Relaxed structures from a DFT study of gaseous MoCp(CO); name: carbonyl(cyclopentadienyl)molybdenum

They can include metastable forms and fragments. An ion may have rearranged or come apart. Learned potentials proposed many of the starting structures.

The neutral form of MoCp(CO) (6 C, 5 H, 1 Mo and 1 O atoms, doublet), relaxed in ωB97X-D3(BJ):
13
pbc="F F F"
Mo -0.66 -0.576 1.016
C -0.07 -0.235 -1.075
C -1.007 0.8 -0.748
C -0.45 1.633 0.263
C 0.82 1.088 0.603
C 1.08 -0.054 -0.224
H -0.17 -0.97 -1.872
H -1.985 0.934 -1.212
H -0.912 2.519 0.699
H 1.496 1.484 1.362
H 2.004 -0.628 -0.262
C -0.258 -2.464 0.866
O 0.112 -3.531 0.584

The cation of MoCp(CO) (6 C, 5 H, 1 Mo and 1 O atoms, charge +1, triplet), relaxed in ωB97X-D3(BJ):
13
pbc="F F F"
Mo -0.422 -0.663 1.105
C 0.989 0.995 0.526
C 0.973 -0.043 -0.462
C -0.366 -0.097 -1.007
C -1.138 0.909 -0.341
C -0.299 1.593 0.58
H 1.849 1.274 1.138
H 1.833 -0.624 -0.793
H -0.708 -0.728 -1.827
H -2.197 1.111 -0.511
H -0.603 2.402 1.246
C -0.08 -2.579 0.437
O 0.17 -3.55 -0.091

The anion of MoCp(CO) (6 C, 5 H, 1 Mo and 1 O atoms, charge -1, quintet), relaxed in ωB97X-D3(BJ):
13
pbc="F F F"
Mo 0.963 -0.62 0.583
C -0.251 0.064 -1.408
C -1.223 -0.327 -0.443
C -1.141 0.593 0.641
C -0.13 1.551 0.344
C 0.421 1.224 -0.926
H -0.056 -0.439 -2.357
H -1.914 -1.165 -0.527
H -1.751 0.57 1.545
H 0.166 2.39 0.974
H 1.216 1.766 -1.439
C 1.626 -2.301 1.284
O 2.074 -3.306 1.729
